Relaxed surfaces of GaAl2N3 (Cmc21)

Miller indices refer to the conventional cell with roughly a = 9.4 Å, b = 5.4 Å, c = 5.0 Å. A slab's termination, or an adsorbate's site, needn't be the most stable one. Unless it was free, the lattice is the bulk crystal's, which may come from another functional.

A (100) slab (12 Al, 6 Ga and 18 N atoms), relaxed in r2SCAN+rVV10 with the first 12 atoms held:
36
Lattice="5.0488 0 0 0 5.4125 0 0 0 26.4337" pbc="T T F"
N 3.09 1.76 11.659
Ga 5.046 1.792 11.659
Ga 2.522 3.62 11.659
N 0.566 3.652 11.659
Al 2.524 0.897 13.232
Al 0 4.515 13.232
N 0.63 0.879 13.261
N 3.154 4.534 13.261
N 3.154 1.827 14.746
N 0.63 3.585 14.746
Al 0 1.809 14.775
Al 2.524 3.603 14.775
N 0.597 0.948 6.97
N 3.121 4.464 6.97
Ga 2.411 0.752 7.15
Ga 4.935 4.66 7.15
Al 0.004 1.823 8.497
Al 2.529 3.59 8.497
N 3.162 1.826 8.563
N 0.638 3.586 8.563
N 0.624 0.889 10.053
Al 2.522 0.892 10.097
N 3.148 4.524 10.053
Al 5.046 4.52 10.097
Ga 2.52 0.908 16.335
Ga 5.044 4.504 16.335
N 0.561 0.957 16.352
N 3.086 4.456 16.352
Al 0.013 1.821 17.973
N 3.167 1.826 17.958
N 0.642 3.586 17.958
Al 2.537 3.592 17.973
Al 2.436 0.733 19.263
Al 4.96 4.68 19.263
N 0.668 0.883 19.425
N 3.192 4.53 19.425

A (110) slab (12 Al, 6 Ga and 18 N atoms), relaxed in r2SCAN+rVV10:
36
Lattice="5.0488 0 0 0 5.4139 0 0 0 26.4426" pbc="T T F"
N 0.61 3.175 7.004
N 3.192 5.008 6.985
Ga 2.428 3.336 7.169
Al 4.957 4.819 7.159
N 0.645 0.476 8.481
Al 2.538 0.476 8.476
Al 0.016 2.242 8.489
N 3.172 2.238 8.566
N 0.632 3.103 10.09
Al 2.529 3.152 10.108
Ga 0.001 4.951 10.097
N 3.09 4.952 10.052
N 0.571 0.472 11.696
Ga 2.528 0.457 11.666
Al 0.005 2.266 11.653
N 3.16 2.302 11.662
N 0.634 3.178 13.18
Al 2.528 3.166 13.212
Al 0.003 4.953 13.23
N 3.158 4.942 13.263
N 3.095 2.234 14.746
N 0.635 0.403 14.781
Al 2.529 0.44 14.79
Ga 0.003 2.248 14.777
Ga 2.526 3.168 16.346
Al 0.005 4.968 16.334
N 0.566 3.167 16.39
N 3.157 5.017 16.353
N 0.647 0.468 17.877
Al 2.54 0.463 17.954
Al 0.014 2.23 17.967
N 3.17 2.229 17.962
Al 2.433 3.3 19.283
Ga 4.952 4.784 19.274
N 3.134 4.945 19.439
N 0.668 3.111 19.458

A (310) slab (16 Al, 8 Ga and 24 N atoms), relaxed in r2SCAN+rVV10:
48
Lattice="5.0488 0 0 0 9.3756 0 0 0 23.0081" pbc="T T F"
N 3.11 3.871 7.005
N 3.182 7.072 7.014
N 3.183 0.784 7.084
Ga 4.904 3.895 7.243
Al 4.928 7.048 7.242
Al 4.931 0.776 7.265
Al 2.556 2.326 7.821
Ga 2.558 5.487 7.8
N 0.665 8.594 7.833
Al 2.561 8.6 7.796
N 0.661 2.31 7.912
N 0.607 5.502 7.909
N 3.16 2.384 9.679
Al 5.045 2.356 9.737
N 3.167 5.47 9.75
N 3.093 8.557 9.676
Ga 5.036 8.582 9.745
Al 0 5.466 9.751
N 0.577 0.818 10.623
Ga 2.538 0.792 10.584
N 0.643 3.906 10.558
Al 2.541 3.911 10.568
N 0.642 6.992 10.625
Al 2.54 7.018 10.586
Al 0.016 0.776 12.44
Ga 0.014 3.895 12.424
N 3.101 3.869 12.385
Al 0.016 7.044 12.422
N 3.167 7.07 12.383
N 3.167 0.781 12.45
N 0.636 2.303 13.329
Al 2.521 2.331 13.271
N 0.568 5.506 13.332
Ga 2.511 5.48 13.263
N 0.643 8.592 13.258
Al 2.524 8.596 13.258
N 3.185 2.377 15.097
N 3.131 8.56 15.099
Al 0.031 2.361 15.187
Al 0.036 5.462 15.212
N 3.189 5.469 15.176
Ga 0.034 8.576 15.208
Al 2.407 3.911 15.743
Ga 2.379 0.792 15.766
Al 2.403 7.015 15.767
N 0.659 3.903 15.924
N 0.585 0.816 16.003
N 0.658 6.991 15.994

A (010) slab (16 Al, 8 Ga and 24 N atoms), relaxed in r2SCAN+rVV10:
48
Lattice="5.0488 0 0 0 9.378 0 0 0 23.0075" pbc="T T F"
N 0.658 1.603 7.013
N 0.658 7.775 7.013
N 0.586 4.689 7.076
Al 2.403 1.568 7.242
Al 2.403 7.81 7.242
Ga 2.382 4.689 7.268
Ga 0.042 0 7.777
N 3.137 0 7.833
Al 0.03 3.114 7.819
Al 0.03 6.264 7.819
N 3.184 3.09 7.912
N 3.184 6.288 7.912
N 0.577 0 9.744
N 0.635 3.086 9.678
Al 2.52 3.117 9.738
N 0.635 6.292 9.678
Al 2.52 6.261 9.738
Ga 2.516 0 9.758
Al 0.016 1.57 10.585
N 3.167 1.601 10.626
Ga 0.014 4.689 10.566
N 3.102 4.689 10.558
Al 0.016 7.808 10.585
N 3.167 7.777 10.626
N 0.642 1.601 12.382
Al 2.54 1.57 12.423
N 0.578 4.689 12.449
Ga 2.539 4.689 12.442
N 0.642 7.777 12.382
Al 2.54 7.808 12.423
Ga 5.041 0 13.25
N 3.101 0 13.263
N 3.16 3.086 13.329
Al 5.045 3.117 13.269
N 3.16 6.292 13.329
Al 5.045 6.261 13.269
N 0.659 3.09 15.095
N 0.659 6.288 15.095
N 0.613 0 15.175
Ga 2.566 0 15.231
Al 2.555 3.114 15.188
Al 2.555 6.264 15.188
Ga 4.906 4.689 15.74
Al 4.928 1.568 15.765
Al 4.928 7.81 15.765
N 3.11 4.689 15.932
N 3.182 1.603 15.995
N 3.182 7.775 15.995

A (100) slab (24 Al, 12 Ga and 36 N atoms), relaxed in r2SCAN+rVV10:
72
Lattice="5.0488 0 0 0 10.825 0 0 0 28.007" pbc="T T F"
N 3.128 9.88 6.949
N 0.604 0.949 6.956
Ga 2.408 0.739 7.146
Ga 4.931 10.089 7.14
Al 2.554 8.929 8.443
Al 0.03 1.896 8.452
N 3.18 1.853 8.528
N 0.655 8.971 8.519
N 0.661 3.601 8.612
N 3.185 7.222 8.601
Al 2.42 3.507 8.775
Al 4.944 7.316 8.766
N 0.632 0.889 10.026
Al 2.543 6.316 10.049
N 3.156 9.937 10.017
Al 2.529 0.877 10.085
Al 0.019 4.508 10.058
N 3.177 4.536 10.086
N 0.653 6.288 10.076
Al 0.004 9.949 10.076
Ga 0.012 1.802 11.637
N 3.097 1.764 11.646
Ga 2.536 9.024 11.624
N 0.572 9.061 11.633
Ga 2.521 3.625 11.701
N 0.57 3.664 11.679
N 3.094 7.161 11.666
Ga 5.045 7.199 11.689
Al 2.532 0.897 13.228
Al 2.528 6.308 13.232
Al 0.005 9.934 13.208
N 3.16 9.945 13.237
N 0.635 0.885 13.255
Al 0.006 4.511 13.253
N 3.16 4.533 13.289
N 0.637 6.287 13.27
N 3.161 7.244 14.737
N 0.636 8.998 14.719
Al 0.007 1.81 14.779
N 3.159 1.822 14.752
N 0.635 3.586 14.77
Al 2.529 3.597 14.799
Al 0.004 7.223 14.775
Al 2.53 9.02 14.754
Ga 2.521 6.332 16.318
N 0.57 6.37 16.341
N 3.094 9.867 16.328
Ga 5.045 9.907 16.306
N 0.572 0.942 16.361
Ga 2.537 0.904 16.37
Ga 0.012 4.507 16.383
N 3.097 4.471 16.374
Al 0.005 1.829 17.923
Al 2.529 3.583 17.931
N 3.177 7.243 17.931
N 0.653 8.995 17.922
Al 2.543 9.023 17.949
N 3.156 1.817 17.981
N 0.632 3.595 17.991
Al 0.018 7.216 17.958
Al 2.42 6.215 19.241
Al 4.944 10.024 19.232
N 0.66 6.309 19.406
N 3.185 9.93 19.395
N 0.655 0.853 19.479
N 3.179 4.56 19.488
Al 2.554 0.81 19.555
Al 0.029 4.602 19.564
Ga 4.932 1.968 20.861
Ga 2.407 3.442 20.867
N 3.129 1.758 21.051
N 0.604 3.651 21.058
